Relaxed crystal structures

HfW2O8 (C2/c), relaxed in r2SCAN:
{"group": "C2/c", "cell": {"a": 11.725, "b": 7.611, "c": 7.453, "beta": 122.25}, "sites": [["Hf", "4e", 0, 0.021, 0.25], ["W", "8f", 0.2263, 0.2727, 0.7611], ["O", "8f", 0.0915, 0.1149, 0.5792], ["O", "8f", 0.1511, 0.4729, 0.6641], ["O", "8f", 0.1411, 0.2097, 0.2896], ["O", "8f", 0.1512, 0.1714, 0.9372]]}

HfW2O8 (C2/c), relaxed in HSEsol:
{"group": "C2/c", "cell": {"a": 11.788, "b": 7.386, "c": 7.368, "beta": 121.82}, "sites": [["Hf", "4e", 0, 0.0196, 0.25], ["W", "8f", 0.231, 0.2672, 0.7625], ["O", "8f", 0.0898, 0.117, 0.5792], ["O", "8f", 0.1634, 0.4771, 0.6675], ["O", "8f", 0.1386, 0.2148, 0.2901], ["O", "8f", 0.1513, 0.1747, 0.9377]]}

ZrW2O8 (P213), relaxed in r2SCAN:
{"group": "P2_13", "cell": {"a": 9.21}, "sites": [["Zr", "4a", 0.2516, 0.2516, 0.2516], ["W", "4a", 0.5914, 0.5914, 0.5914], ["W", "4a", 0.8497, 0.8497, 0.8497], ["O", "4a", 0.484, 0.484, 0.484], ["O", "4a", 0.7409, 0.7409, 0.7409], ["O", "12b", 0.036, 0.8064, 0.8166], ["O", "12b", 0.0442, 0.3036, 0.188]]}

ZrMo2O8 (P213), relaxed in r2SCAN:
{"group": "P2_13", "cell": {"a": 9.196}, "sites": [["Zr", "4a", 0.2508, 0.2508, 0.2508], ["Mo", "4a", 0.5865, 0.5865, 0.5865], ["Mo", "4a", 0.8534, 0.8534, 0.8534], ["O", "4a", 0.4803, 0.4803, 0.4803], ["O", "4a", 0.7463, 0.7463, 0.7463], ["O", "12b", 0.0396, 0.8109, 0.8187], ["O", "12b", 0.0432, 0.303, 0.1827]]}

ZrW2O8 (C2/c), relaxed in r2SCAN:
{"group": "C2/c", "cell": {"a": 11.735, "b": 7.669, "c": 7.487, "beta": 122.24}, "sites": [["Zr", "4e", 0, 0.0221, 0.25], ["W", "8f", 0.225, 0.2735, 0.7616], ["O", "8f", 0.0927, 0.1152, 0.5799], ["O", "8f", 0.1489, 0.4712, 0.6651], ["O", "8f", 0.1426, 0.2096, 0.2893], ["O", "8f", 0.1515, 0.1713, 0.9376]]}
